Relaxed structures from a DFT study of these cases:
- an O vacancy near the interface of amorphous Al2O3 on amorphous In3GaZn2O8
- an O vacancy with 2 N in place of 2 O beside it near the interface of amorphous Al2O3 on amorphous In3GaZn2O8

They can include metastable forms and reference structures, such as a clean host or a free molecule. Learned potentials proposed many of the starting structures, and made any amorphous part.

A periodic cell (Al52Ga10In30N2O155Zn20, charge +4), relaxed in r2SCAN:
269
Lattice="11 0 0 0 11 0 0 0 26.1985" pbc="T T T"
O 0.976 4.912 0.02
O 0.381 10.127 0.196
In 8.294 3.499 0.303
O 7.55 9.438 0.262
O 5.588 7.058 0.627
In 2.573 3.646 0.669
Zn 6.882 0.177 0.834
Zn 3.612 0.302 0.761
O 9.213 5.145 1.088
Ga 5.717 5.162 1.064
In 3.515 7.417 1.133
In 9.426 9.24 1.092
O 5.968 3.137 1.173
O 1.376 7.815 1.208
In 10.951 6.273 1.308
O 3.835 5.162 1.442
Zn 0.06 2.327 1.581
O 9.2 2.311 1.738
O 3.306 9.635 1.716
O 3.34 1.955 1.874
Zn 1.367 9.799 1.968
O 9.347 7.54 2.362
O 5.816 0.07 2.468
O 8.807 10.644 2.546
O 0.837 0.72 2.602
O 1.307 3.439 2.587
Zn 8.405 5.724 2.748
In 5.276 2.089 2.816
O 6.486 5.559 2.786
O 3.991 7.206 3.209
Ga 2.218 1.75 3.44
Zn 4.025 5.111 3.425
Zn 8.822 2.742 3.543
O 0.479 6.437 3.518
Ga 10.285 0.103 3.551
O 0.129 9.402 3.562
In 4.243 9.552 3.566
O 7.125 1.987 3.94
O 9.382 4.499 4.053
Zn 2.241 7.079 4.142
Ga 10.12 7.701 4.061
In 7.206 10.711 4.131
O 3.456 0.463 4.238
O 4.602 3.465 4.271
O 6.057 8.952 4.321
In 0.56 4.401 4.356
In 6.247 6.88 4.49
O 10.05 1.555 4.633
O 2.543 5.277 4.823
O 8.421 7.097 4.928
O 1.702 2.529 5.103
O 2.825 8.69 5.104
Zn 1.074 9.479 5.266
O 8.811 10.216 5.496
In 6.268 2.832 5.658
O 6.735 4.969 5.698
O 10.752 8.087 5.827
O 6.217 0.529 5.927
Zn 4.169 0.516 6.015
In 3.091 3.835 6.149
In 8.849 5.031 6.074
O 5.054 6.887 6.254
O -0.001 4.827 6.375
In 9.167 1.078 6.46
Zn 1.165 1.554 6.704
O 4.456 2.358 6.716
O 8.167 2.956 6.721
In 8.731 8.432 6.69
O 1.22 10.63 6.749
In 3.67 8.222 6.98
Zn 0.255 6.598 7.074
Zn 5.787 5.491 7.321
O 9.255 6.55 7.605
O 4.218 10.229 7.556
O 7.005 8.712 7.835
O 10.635 1.522 7.927
O 2.045 2.897 7.909
O 4.027 4.777 7.915
O 1.582 7.815 7.922
In 6.334 10.723 7.885
Ga 0.785 9.538 8.12
O 8.214 0.555 8.252
O 6.901 4.835 8.721
O 9.997 9.328 8.691
In 4.043 2.551 8.774
In 7.771 2.843 8.84
O 5.962 1.686 8.971
O 4.116 7.846 9.031
In 0.343 3.171 9.143
Zn 8.625 5.697 9.215
O 9.483 3.994 9.513
In 6.215 7.906 9.597
In 9.619 0.274 9.749
In 3.685 5.681 9.713
O 1.584 9.865 9.797
In 3.763 9.974 9.752
O 3.379 0.986 9.951
Zn 1.638 7.924 10.059
O 5.894 9.971 10.191
Ga 9.638 8.313 10.279
O 10.904 7.021 10.408
O 8.101 7.28 10.367
O 1.758 4.161 10.539
O 10.948 1.601 10.646
O 4.458 3.652 10.553
O 8.12 1.633 10.713
Zn 1.696 0.883 10.757
Zn 6.215 1.047 10.766
O 5.381 6.342 10.842
O 2.511 6.652 11.161
O 9.705 9.758 11.431
In 0.654 5.582 11.673
Ga 3.054 3.476 11.823
Zn 5.722 4.497 11.757
O 3.663 9.302 11.882
In 9.317 2.35 12.2
Zn 7.596 6.764 12.245
Zn 5.518 9.852 12.301
O 2.312 1.915 12.382
O 5.581 0.79 12.515
O 10.419 4.049 12.522
In 4.167 6.929 12.545
N 7.307 4.889 12.65
O 4.036 4.718 12.822
O 6.04 8.04 12.87
Ga 9.992 9.24 13.242
O 10.384 1.074 13.447
O 8.721 7.866 13.376
O 0.672 8.537 13.599
In 2.603 9.495 13.638
Ga 1.145 1.556 13.739
O 0.911 5.729 13.759
Ga 6.329 1.335 14.083
N 7.892 2.42 14.125
Al 10.978 4.327 14.187
O 3.088 7.5 14.152
Al 7.889 4.287 14.334
O 1.713 0.068 14.577
In 7.171 8.543 14.624
O 6.507 10.525 14.749
O 0.984 3.039 14.785
Al 1.009 7.162 14.761
O 9.46 9.966 14.901
O 9.503 4.695 15.036
In 9.282 1.092 15.334
O 7.284 5.64 15.374
O 10.394 7.272 15.678
O 5.423 1.603 15.809
O 3.228 9.392 15.756
O 4.119 5.845 16.039
Al 3.663 7.625 15.974
O 5.725 7.717 15.972
Al 8.992 6.201 16.06
O 1.919 6.835 16.242
Al 9.95 8.906 16.256
Al 1.999 10.536 16.315
Al 6.229 0.104 16.424
O 3.023 3.503 16.429
Al 5.798 5.856 16.426
Al 1.317 2.721 16.595
O 8.275 8.157 16.607
O 10.462 2.132 16.732
Al 2.562 5.2 16.706
O 7.928 0.397 16.87
O 2.069 1.163 16.912
Al 4.61 2.858 16.869
O 0.423 9.724 16.909
O 0.648 4.348 17.15
O 5.831 4.147 17.162
O 5.614 9.829 17.44
Al 9.874 3.659 17.482
O 8.949 5.225 17.549
Al 6.653 8.234 17.516
O 8.132 2.92 17.857
O 3.888 7.791 17.901
O 6.654 6.39 18.009
Al 7.327 4.484 18.117
O 2.679 10.283 18.219
Al 8.01 1.273 18.407
O 4.321 1.959 18.363
Al 4.175 9.428 18.379
O 2.599 5.335 18.486
Al 2.617 1.162 18.708
Al 0.897 9.65 18.672
O 1.492 2.597 18.846
Al 2.747 6.991 18.971
Al 1.169 4.401 19.092
O 6.557 0.618 19.19
O 1.367 8.032 19.199
O 10.243 3.528 19.284
O 6.928 8.554 19.26
O 10.193 9.118 19.253
O 9.401 0.917 19.427
O 0.857 0.222 19.584
Al 10.958 1.878 19.586
O 0.093 5.774 19.57
Al 7.268 6.819 19.737
Al 5.14 1.567 19.918
O 7.56 4.774 19.897
Al 10.706 7.485 19.931
Al 9.476 5.05 20.087
O 8.982 6.836 20.125
O 4.604 9.396 20.165
Al 6.452 10.006 20.315
Al 9.53 10.364 20.281
O 3.436 0.932 20.381
O 3.48 6.82 20.561
O 5.942 2.878 20.929
O 1.867 4.324 20.923
O 5.97 6.42 20.9
O 8.034 10.21 21.116
O 0.476 1.911 21.326
Al 6.154 4.671 21.32
Al 4.861 7.795 21.318
O 5.626 0.397 21.407
Al 1 0.196 21.481
Al 3.864 10.553 21.48
Al 2.998 5.503 21.61
O 2.165 9.86 21.577
O 0.216 7.445 21.661
O 10.486 10.353 21.742
O 9.831 4.665 21.793
O 6.209 8.789 21.985
Al 1.429 3.099 22.125
O 4.395 4.583 22.212
Al 6.462 1.749 22.263
Al 1.788 8.204 22.429
Al 0.189 5.737 22.622
O 3.675 8.241 22.635
O 8.157 2.142 22.734
Al 7.619 9.496 22.675
O 7.206 4.781 22.832
O 1.945 6.337 22.766
O 2.827 2.377 22.979
Al 8.755 3.862 22.953
O 4.021 10.889 23.314
O 0.784 4.075 23.401
Al 10.505 9.976 23.444
O 1.035 0.416 23.455
Al 4.158 3.405 23.531
O 9.05 8.842 23.489
O 5.607 2.384 23.693
O 7.072 10.934 23.675
Al 2.688 0.849 23.888
O 0.806 8.811 23.893
O 10.199 5.988 24.04
O 5.041 6.352 24.115
Al 8.355 1.161 24.252
Al 6.601 5.688 24.254
Al 4.162 7.816 24.254
Al 5.416 10.69 24.385
Al 9.321 7.378 24.5
O 9.829 0.262 24.569
O 9.336 3.529 24.604
O 7.614 7.039 24.865
O 5.386 8.999 24.867
Al 0.035 4.016 24.983
Al 0.528 0.663 25.326
O 4.006 3.363 25.308
O 2.825 7.964 25.373
O 2.351 0.685 25.567
Al 5.677 2.544 25.608
O 6.583 4.524 25.585
O 7.467 1.724 25.678
Al 1.072 8.47 25.662
O 5.197 0.704 25.831
O 0.406 2.383 25.841
O 10.284 7.833 25.913
Al 6.576 8.124 25.858

A periodic cell (Al52Ga10In30N2O155Zn20, charge +3, net moment 1 μB), relaxed in r2SCAN:
269
Lattice="11 0 0 0 11 0 0 0 26.1985" pbc="T T T"
O 0.327 10.066 0.215
O 7.537 9.482 0.257
In 8.217 3.541 0.38
O 5.425 7.123 0.391
In 2.532 3.71 0.611
Zn 3.626 0.312 0.739
Zn 6.948 0.263 0.78
O 9.167 5.216 0.973
Ga 5.684 5.273 0.984
O 6.009 3.236 1.11
In 3.42 7.425 1.117
In 9.401 9.127 1.071
O 1.295 7.733 1.179
O 3.82 5.193 1.395
In 0.051 6.032 1.402
Zn 0.035 2.408 1.615
O 9.171 2.245 1.667
O 3.265 9.653 1.71
O 3.287 2.018 1.876
Zn 1.333 9.735 1.957
O 1.024 3.953 2.273
O 5.828 0.121 2.387
O 9.412 7.499 2.383
O 8.831 10.55 2.542
O 0.844 0.781 2.554
In 5.33 2.136 2.732
O 6.476 5.692 2.678
Zn 8.41 5.748 2.689
O 3.951 7.229 3.161
Ga 2.322 1.548 3.439
Zn 4.07 5.142 3.388
Ga 10.296 0.102 3.5
Zn 8.854 2.737 3.485
In 4.258 9.459 3.537
O 0.525 6.49 3.606
O 0.197 9.433 3.603
O 7.15 1.975 3.898
O 9.393 4.516 3.987
Ga 10.159 7.728 4.08
In 7.231 10.701 4.084
O 3.491 0.346 4.247
O 4.668 3.489 4.177
Zn 2.278 7.09 4.227
O 6.112 8.93 4.207
In 0.595 4.413 4.307
In 6.326 6.878 4.522
O 10.043 1.534 4.591
O 2.608 5.269 4.813
O 1.744 2.556 4.881
O 8.478 7.105 4.963
O 2.888 8.693 5.156
Zn 1.13 9.482 5.32
O 8.822 10.178 5.496
In 6.287 2.854 5.586
O 6.784 4.97 5.652
O 6.293 0.509 5.925
O 10.787 8.09 5.877
Zn 4.256 0.499 5.99
In 8.888 5.013 6.02
In 3.108 3.85 6.149
O 0.031 4.792 6.323
O 5.104 6.901 6.252
In 9.111 1.054 6.414
Zn 1.139 1.543 6.483
O 4.489 2.356 6.604
O 8.112 2.958 6.747
In 8.805 8.401 6.726
O 1.239 10.614 6.822
Zn 0.304 6.542 7.034
In 3.781 8.228 7.021
Zn 5.796 5.429 7.282
O 10.611 1.739 7.615
O 9.277 6.444 7.646
O 4.245 10.287 7.574
O 2.076 2.819 7.714
O 1.682 7.745 7.847
O 7.067 8.766 7.793
In 6.361 10.781 7.925
O 4.124 4.67 8.077
Ga 0.855 9.462 8.163
O 8.281 0.521 8.297
In 3.971 2.505 8.665
In 7.752 2.735 8.829
O 10.108 9.204 8.82
O 6.769 4.849 8.938
O 5.906 1.666 8.951
In 0.34 3.019 9.012
O 4.239 7.947 9.113
Zn 8.608 5.588 9.262
In 6.384 7.997 9.551
O 9.413 3.826 9.704
In 3.815 10.082 9.733
Zn 2.191 7.448 9.758
O 1.71 9.67 9.805
O 3.17 1.092 10.018
In 4.753 5.185 10.029
In 9.284 10.989 10.014
O 5.945 10.001 10.163
O 8.394 7.276 10.343
Ga 10.102 8.053 10.345
O 1.709 3.678 10.429
O 10.766 1.373 10.488
O 0.446 6.866 10.598
Zn 1.41 0.409 10.708
O 4.621 3.228 10.711
O 7.971 1.546 10.807
Zn 6.019 1.802 10.984
O 3.119 6.274 11.018
O 5.918 6.565 11.136
Ga 2.962 2.672 11.479
O 9.818 9.493 11.559
In 9.431 2.701 11.769
In 1.358 5.274 11.812
O 3.644 9.434 11.898
Zn 7.563 7.247 12.116
Zn 5.531 10.218 12.131
In 4.369 7.418 12.31
O 2.088 1.259 12.357
O 10.657 4.171 12.542
O 5.364 1.036 12.645
O 3.011 4.076 12.721
O 6.175 8.56 12.85
N 7.838 3.378 13.21
Ga 9.964 8.984 13.357
O 10.115 1.459 13.469
O 8.627 7.688 13.621
Ga 0.936 1.397 13.736
O 0.649 8.341 13.73
In 2.513 9.477 13.678
O 3.386 7.558 14.051
O 1.085 5.58 14.155
Ga 6.046 1.312 14.299
N 7.477 2.579 14.333
Al 0.012 4.205 14.252
Zn 2.961 4.045 14.507
In 7.101 8.779 14.705
O 1.358 10.903 14.659
O 1.132 2.919 14.786
Al 7.999 4.262 14.809
O 9.414 9.948 14.888
Al 0.805 7.087 14.993
O 6.455 10.682 15.072
In 9.255 1.117 15.333
O 9.649 4.355 15.355
O 7.345 5.722 15.502
O 3.189 9.44 15.745
O 10.269 7.346 15.893
Al 3.668 7.685 15.902
O 5.304 1.674 16.016
O 4.053 5.844 15.975
O 5.685 7.748 15.989
O 1.946 7.01 16.298
O 3.051 3.613 16.36
Al 8.763 6.558 16.405
Al 9.878 9.057 16.382
Al 1.945 10.541 16.361
Al 5.73 5.911 16.462
Al 1.305 2.68 16.694
O 8.178 8.306 16.744
Al 6.26 0.33 16.848
O 10.52 2.139 16.755
Al 2.439 5.35 16.817
O 8.103 0.408 16.913
O 2.18 1.182 16.898
Al 4.582 2.929 17.047
O 0.373 9.784 16.997
O 0.756 4.433 17.062
O 5.788 4.227 17.206
Al 9.927 3.827 17.254
O 8.194 3.083 17.534
Al 6.497 8.284 17.594
O 5.574 9.871 17.557
O 8.979 5.378 17.672
O 6.655 6.424 17.989
O 3.941 7.776 17.954
Al 7.333 4.54 18.096
O 2.629 10.28 18.237
Al 8.098 1.512 18.302
Al 4.12 9.434 18.446
O 4.094 2.201 18.541
O 6.405 1.156 18.599
O 2.624 5.387 18.561
Al 0.902 9.658 18.748
Al 2.555 1.171 18.785
O 1.442 2.649 18.756
O 10.216 3.579 19.12
Al 1.163 4.453 19.148
Al 2.837 7.029 19.138
O 1.414 8.05 19.279
O 6.815 8.496 19.32
O 10.197 9.149 19.282
O 0.807 0.305 19.533
O 9.303 1.003 19.464
Al 10.884 1.946 19.513
O 0.094 5.825 19.494
Al 7.238 6.799 19.767
Al 5.121 1.603 19.901
O 7.538 4.738 19.853
Al 9.476 5.09 19.936
Al 10.689 7.495 19.964
O 8.947 6.854 20.069
O 4.513 9.408 20.185
Al 9.436 10.395 20.256
O 3.409 0.85 20.425
Al 6.293 9.731 20.517
O 3.52 6.779 20.746
O 1.841 4.322 20.93
O 6.001 6.357 20.946
O 5.921 2.875 20.956
O 7.967 10.051 21.045
O 5.853 0.422 21.116
O 0.402 1.976 21.251
Al 6.177 4.611 21.323
Al 0.874 0.263 21.466
O 1.917 9.833 21.484
Al 3.637 10.344 21.466
O 9.856 4.669 21.623
Al 2.92 5.469 21.734
O 0.099 7.476 21.689
Al 4.905 7.486 21.82
O 10.328 10.497 21.752
Al 1.33 3.122 22.115
O 6.16 8.777 22.096
Al 6.577 1.687 22.229
O 4.36 4.567 22.277
Al 1.642 8.191 22.421
Al 0.079 5.793 22.551
O 3.531 8.487 22.633
O 8.203 2.331 22.675
Al 7.606 9.585 22.706
O 7.187 4.857 22.831
O 1.86 6.344 22.842
O 2.716 2.403 22.986
Al 8.84 4.143 22.988
O 4.029 10.993 23.167
O 0.994 0.442 23.392
O 0.625 4.087 23.357
Al 10.442 10.04 23.442
O 7.052 0.106 23.521
Al 4.133 3.312 23.48
O 8.997 8.915 23.529
O 5.576 2.299 23.639
O 5.063 6.741 23.589
Al 2.643 0.834 23.823
O 9.75 5.879 23.775
O 0.73 8.856 23.893
Al 6.478 5.83 24.142
Al 8.569 1.555 24.253
Al 4.076 8.074 24.255
Al 5.42 10.913 24.295
Al 9.199 7.374 24.447
O 9.841 0.358 24.589
O 9.349 3.358 24.619
O 7.475 7.155 24.813
O 5.33 9.213 24.846
Al 0.068 3.846 24.985
O 3.979 3.364 25.257
Al 0.544 0.599 25.369
O 2.758 8.002 25.365
O 2.363 0.519 25.495
O 6.426 4.651 25.464
O 7.44 1.817 25.617
Al 5.67 2.611 25.551
Al 0.97 8.407 25.642
O 5.178 0.803 25.819
O 10.231 7.744 25.818
Al 6.494 8.266 25.811
O 0.538 2.334 25.864
O 0.985 4.97 25.982

A periodic cell (Al52Ga10In30N2O155Zn20, charge +1, net moment 1 μB), relaxed in r2SCAN:
269
Lattice="11 0 0 0 11 0 0 0 26.1985" pbc="T T T"
O 1.037 4.912 0.011
O 0.417 10.125 0.203
In 8.336 3.429 0.318
O 7.587 9.386 0.254
In 2.576 3.571 0.625
O 5.618 7.021 0.616
Zn 3.614 0.248 0.706
Zn 6.917 0.137 0.798
O 9.288 5.109 0.988
Ga 5.749 5.112 1.054
In 3.537 7.346 1.107
In 9.455 9.19 1.117
O 5.988 3.061 1.16
O 1.406 7.803 1.199
In 0.014 6.237 1.323
O 3.86 5.098 1.395
Zn 0.066 2.221 1.586
O 9.203 2.147 1.673
O 3.342 9.592 1.666
O 3.368 1.891 1.815
Zn 1.399 9.73 2.006
O 9.453 7.479 2.377
O 5.935 10.9 2.473
O 0.894 0.622 2.649
O 1.341 3.338 2.571
O 6.587 5.494 2.733
Zn 8.505 5.647 2.678
O 8.889 10.475 2.67
In 5.298 1.959 2.8
O 4.068 7.134 3.164
Ga 2.288 1.692 3.419
Zn 4.039 5.019 3.381
Zn 8.87 2.605 3.488
O 0.576 6.377 3.529
In 4.338 9.515 3.466
Ga 10.371 10.983 3.647
O 0.255 9.31 3.701
O 7.146 1.886 3.892
O 9.421 4.4 3.971
O 3.733 0.513 4.126
Ga 10.219 7.625 4.104
O 4.677 3.411 4.197
Zn 2.383 7.024 4.246
In 7.283 10.637 4.213
In 0.595 4.302 4.301
In 6.341 6.701 4.472
O 5.981 8.911 4.626
O 10.026 1.442 4.672
O 2.562 5.164 4.771
O 8.475 7.057 4.896
O 1.808 2.319 5.121
O 3.015 8.7 5.058
Zn 1.22 9.299 5.419
In 6.376 2.806 5.612
O 8.888 10.081 5.579
O 6.828 4.859 5.749
Zn 4.395 0.685 5.909
O 10.853 7.889 5.921
In 8.896 4.851 6.024
O 6.501 0.565 6.051
O 5.073 6.625 6.131
In 3.095 3.796 6.166
O 10.995 4.56 6.3
In 9.158 0.966 6.53
In 4.626 8.536 6.538
O 4.595 2.461 6.711
In 8.721 8.298 6.728
Zn 1.379 1.228 6.761
O 8.24 2.863 6.781
Zn 0.188 6.264 7.074
O 1.355 10.225 7.052
Zn 5.782 5.323 7.413
O 4.378 10.434 7.368
O 9.153 6.371 7.55
O 6.802 8.694 7.686
O 2.1 2.798 7.806
O 10.769 1.367 7.852
O 3.952 4.779 8.013
In 6.424 10.826 8.111
O 1.396 7.112 8.242
Ga 0.81 8.852 8.193
O 8.386 0.51 8.518
O 4.001 8.055 8.602
O 9.929 9.021 8.591
In 4.056 2.661 8.789
In 7.899 2.745 8.894
O 5.969 1.696 8.98
O 6.864 4.704 8.974
In 0.491 3.058 9.102
Zn 8.626 5.614 9.235
In 3.095 6.22 9.286
In 3.481 10.013 9.307
O 9.671 3.983 9.393
In 10.212 0.046 9.498
In 5.997 7.894 9.52
O 3.144 0.984 9.635
O 1.299 9.734 9.783
O 5.584 9.892 10.051
O 7.92 7.28 10.257
Ga 9.447 8.305 10.297
O 1.928 4.252 10.392
O 5.009 6.337 10.523
O 0.078 1.543 10.637
O 4.667 3.261 10.743
O 7.773 2.263 10.91
Zn 6.067 4.663 10.863
O 10.716 7.203 10.9
Zn 5.919 1.655 10.957
Zn 1.931 0.747 11.056
O 2.393 6.905 11.184
Zn 1.289 8.5 11.339
O 9.675 9.843 11.33
In 0.699 5.541 11.534
Ga 3.173 3.558 11.808
O 3.07 9.961 11.751
Zn 5.163 9.96 11.986
In 9.384 2.294 12.074
Zn 7.533 6.879 12.204
O 2.342 2.035 12.436
O 10.531 3.978 12.392
N 7.174 5.015 12.462
In 4.08 6.681 12.51
O 5.441 0.784 12.561
O 5.709 8.16 12.695
O 3.788 4.739 12.987
Ga 9.91 9.404 13.183
O 8.507 8.138 13.258
O 10.39 1.074 13.399
O 0.659 8.66 13.371
O 0.865 5.801 13.642
Ga 1.126 1.633 13.731
In 2.7 9.649 13.739
Ga 6.287 1.371 14.066
N 7.84 2.461 14.089
Al 7.793 4.34 14.139
Al 10.942 4.395 14.054
O 3.039 7.617 14.072
In 6.889 8.605 14.465
O 1.675 0.165 14.643
Al 1.005 7.228 14.622
O 0.896 3.115 14.771
O 9.421 4.834 14.774
O 6.497 10.592 14.781
O 9.506 10.078 14.874
O 7.192 5.682 15.246
In 9.2 1.192 15.284
O 10.345 7.361 15.488
O 5.376 1.624 15.838
O 3.176 9.438 15.811
Al 8.929 6.251 15.89
Al 3.574 7.637 15.946
O 5.651 7.753 15.93
O 4.065 5.879 16.009
O 1.849 6.856 16.148
Al 9.896 8.948 16.18
Al 6.224 0.153 16.447
O 2.973 3.529 16.411
Al 5.755 5.873 16.355
Al 1.927 10.593 16.363
Al 1.257 2.764 16.549
O 8.238 8.179 16.517
O 10.411 2.176 16.706
Al 2.496 5.235 16.666
O 7.927 0.419 16.883
Al 4.565 2.891 16.86
O 0.374 9.73 16.927
O 1.991 1.218 16.97
O 5.793 4.182 17.123
O 0.615 4.362 17.162
O 8.901 5.226 17.368
O 5.586 9.846 17.417
Al 9.84 3.684 17.49
Al 6.651 8.258 17.453
O 8.096 2.944 17.871
O 6.635 6.419 17.943
O 3.827 7.809 17.878
Al 7.308 4.523 18.044
O 2.642 10.322 18.233
Al 4.137 9.444 18.342
Al 7.997 1.298 18.408
O 4.281 2.015 18.378
O 2.559 5.369 18.454
Al 2.579 1.212 18.735
Al 0.858 9.659 18.691
O 1.467 2.64 18.933
Al 2.721 7.007 18.981
Al 1.133 4.447 19.089
O 6.53 0.626 19.163
O 1.355 8.055 19.22
O 6.917 8.565 19.21
O 10.192 3.55 19.288
O 10.18 9.126 19.293
O 9.375 0.949 19.448
O 0.038 5.801 19.515
O 0.814 0.24 19.61
Al 10.93 1.916 19.619
Al 7.258 6.83 19.692
O 7.55 4.81 19.836
Al 5.124 1.573 19.906
Al 10.697 7.488 19.979
Al 9.466 5.088 20.102
O 4.59 9.396 20.134
O 8.947 6.861 20.154
Al 6.442 10.002 20.283
Al 9.53 10.391 20.289
O 3.429 0.932 20.385
O 3.463 6.822 20.564
O 5.965 2.873 20.902
O 1.834 4.385 20.95
O 5.956 6.42 20.857
O 8.022 10.211 21.092
Al 6.154 4.675 21.287
Al 4.856 7.795 21.291
O 5.624 0.389 21.388
O 0.446 1.931 21.356
Al 0.976 0.21 21.508
Al 3.847 10.532 21.47
O 2.141 9.867 21.577
Al 2.999 5.524 21.653
O 0.231 7.433 21.687
O 9.838 4.679 21.8
O 10.453 10.384 21.772
O 6.217 8.777 21.944
Al 1.429 3.121 22.119
Al 6.477 1.737 22.229
O 4.409 4.564 22.175
Al 1.783 8.175 22.423
Al 0.253 5.763 22.626
O 3.694 8.28 22.61
Al 7.632 9.467 22.642
O 8.173 2.12 22.702
O 7.213 4.761 22.805
O 2.841 2.379 22.943
Al 8.77 3.846 22.936
O 2.016 6.342 22.86
O 4.032 10.89 23.302
O 1.047 0.432 23.448
O 0.802 4.073 23.41
Al 4.182 3.391 23.497
O 9.049 8.801 23.481
Al 10.498 9.936 23.451
O 5.627 2.361 23.663
O 7.093 10.903 23.65
Al 2.701 0.859 23.863
O 0.826 8.819 23.902
O 10.256 5.949 24.076
O 5.064 6.34 24.077
Al 8.376 1.142 24.221
Al 6.606 5.652 24.245
Al 4.167 7.788 24.219
Al 5.435 10.66 24.356
Al 9.347 7.338 24.507
O 9.841 0.237 24.566
O 9.344 3.494 24.582
O 5.414 8.968 24.836
O 7.638 6.991 24.856
Al 0.024 4.072 24.98
Al 0.543 0.664 25.313
O 4.029 3.323 25.272
O 2.854 7.96 25.366
O 2.368 0.693 25.539
O 7.476 1.687 25.639
Al 5.702 2.516 25.589
O 6.598 4.473 25.571
Al 1.097 8.472 25.663
O 5.224 0.661 25.813
O 0.434 2.391 25.837
Al 6.593 8.084 25.838
O 10.309 7.831 25.906
